Relaxed crystal structures

KGe2N3 (C2/c), relaxed in r2SCAN:
{"group": "C2/c", "cell": {"a": 8.678, "b": 8.678, "c": 17.699, "beta": 97.04}, "sites": [["K", "8f", 0.4201, 0.3126, 0.431], ["K", "8f", 0.1704, 0.5623, 0.431], ["Ge", "4e", 0, 0.938, 0.25], ["Ge", "4e", 0, 0.4368, 0.25], ["Ge", "8f", 0.2494, 0.1874, 0.25], ["Ge", "8f", 0.0323, 0.1875, 0.3791], ["Ge", "8f", 0.2822, 0.9374, 0.379], ["N", "8f", 0.138, 0.3099, 0.3123], ["N", "8f", 0.8931, 0.065, 0.3123], ["N", "8f", 0.3866, 0.0591, 0.3098], ["N", "8f", 0.1433, 0.8158, 0.3098], ["N", "8f", 0.1715, 0.0621, 0.4344], ["N", "8f", 0.9207, 0.3128, 0.4344]]}

NaGe2N3 (C2/c), relaxed in r2SCAN:
{"group": "C2/c", "cell": {"a": 8.579, "b": 8.579, "c": 16.319, "beta": 97.56}, "sites": [["Na", "8f", 0.4186, 0.3135, 0.4273], ["Na", "8f", 0.1702, 0.5618, 0.4273], ["Ge", "4e", 0, 0.938, 0.25], ["Ge", "4e", 0, 0.4371, 0.25], ["Ge", "8f", 0.2495, 0.1875, 0.25], ["Ge", "8f", 0.0355, 0.1876, 0.3922], ["Ge", "8f", 0.2856, 0.9375, 0.3921], ["N", "8f", 0.1406, 0.311, 0.3185], ["N", "8f", 0.8937, 0.0641, 0.3184], ["N", "8f", 0.3893, 0.0603, 0.3161], ["N", "8f", 0.1438, 0.8148, 0.3161], ["N", "8f", 0.1758, 0.0622, 0.4522], ["N", "8f", 0.9253, 0.3128, 0.4523]]}

KGe2N3 (Pbcn), relaxed in r2SCAN:
{"group": "Pbcn", "cell": {"a": 10.003, "b": 5.951, "c": 5.261}, "sites": [["K", "4c", 0, 0.1558, 0.75], ["Ge", "8d", 0.1738, 0.356, 0.2361], ["N", "4c", 0, 0.2992, 0.25], ["N", "8d", 0.2372, 0.3833, 0.901]]}

NaGe2N3 (Cc), relaxed in r2SCAN:
{"group": "Cc", "cell": {"a": 5.611, "b": 10.031, "c": 5.397, "beta": 107.29}, "sites": [["Na", "4a", 0, 0.076, 0], ["Ge", "4a", 0.0125, 0.4114, -0.0387], ["Ge", "4a", -0.0171, 0.7412, -0.0431], ["N", "4a", 0.4323, 0.0742, 0.0955], ["N", "4a", 0.3394, 0.3751, 0.0752], ["N", "4a", 0.3377, 0.7804, 0.0882]]}

NaGe2N3 (Cmc21), relaxed in r2SCAN:
{"group": "Cmc2_1", "cell": {"a": 9.845, "b": 5.765, "c": 10.325}, "sites": [["Na", "4a", 0, 0.1844, 0.013], ["Na", "4a", 0, 0.5019, 0.2701], ["Ge", "8b", 0.1675, 0.6963, 0.0029], ["Ge", "8b", 0.1679, 0.995, 0.2539], ["N", "4a", 0, 0.5822, 0.0329], ["N", "4a", 0, 0.9103, 0.2967], ["N", "8b", 0.2043, 0.9904, 0.0756], ["N", "8b", 0.2107, 0.2819, 0.3265]]}

NaGe2N3 (Cm), relaxed in r2SCAN:
{"group": "Cm", "cell": {"a": 5.764, "b": 9.823, "c": 10.596, "beta": 102.8}, "sites": [["Na", "2a", 0.492, 0, 0.01], ["Na", "2a", 0.903, 0, 0.2596], ["Na", "2a", 0.3241, 0, 0.535], ["Na", "2a", 0.7343, 0, 0.784], ["Ge", "4b", 0.0058, 0.1691, 0.0108], ["Ge", "4b", 0.4034, 0.1664, 0.2642], ["Ge", "4b", 0.8047, 0.1659, 0.5124], ["Ge", "4b", 0.2133, 0.169, 0.7589], ["N", "2a", 0.9002, 0, 0.0338], ["N", "2a", 0.3146, 0, 0.3055], ["N", "2a", 0.7447, 0, 0.5641], ["N", "2a", 0.3276, 0, 0.7893], ["N", "4b", 0.3308, 0.2023, 0.085], ["N", "4b", 0.729, 0.2006, 0.3331], ["N", "4b", 0.1206, 0.2116, 0.583], ["N", "4b", 0.9615, 0.2136, 0.8355]]}

LiGe2N3 (Imm2), relaxed in r2SCAN:
{"group": "Imm2", "cell": {"a": 9.457, "b": 3.085, "c": 4.512}, "sites": [["Li", "2b", 0, 0.5, 0.502], ["Ge", "4c", 0.1624, 0, 0.0152], ["N", "2a", 0, 0, 0.2211], ["N", "4c", 0.317, 0, 0.2785]]}

NaGe2N3 (Cm), relaxed in r2SCAN:
{"group": "Cm", "cell": {"a": 5.759, "b": 9.813, "c": 12.96, "beta": 92.88}, "sites": [["Na", "2a", 0.489, 0, 0.008], ["Na", "2a", 0.8168, 0, 0.205], ["Na", "2a", 0.1426, 0, 0.4149], ["Na", "2a", 0.4762, 0, 0.6303], ["Na", "2a", 0.8057, 0, 0.8278], ["Ge", "4b", 0.0047, 0.169, 0.0087], ["Ge", "4b", 0.3209, 0.1671, 0.2116], ["Ge", "4b", 0.639, 0.1658, 0.4123], ["Ge", "4b", 0.9618, 0.1661, 0.6105], ["Ge", "4b", 0.292, 0.1691, 0.8075], ["N", "2a", 0.8905, 0, 0.0259], ["N", "2a", 0.2151, 0, 0.2393], ["N", "2a", 0.5412, 0, 0.4485], ["N", "2a", 0.8881, 0, 0.6525], ["N", "2a", 0.3968, 0, 0.8318], ["N", "4b", 0.3057, 0.2035, 0.0687], ["N", "4b", 0.6241, 0.2007, 0.2685], ["N", "4b", 0.9424, 0.2013, 0.4673], ["N", "4b", 0.2552, 0.212, 0.6672], ["N", "4b", 0.0165, 0.214, 0.869]]}
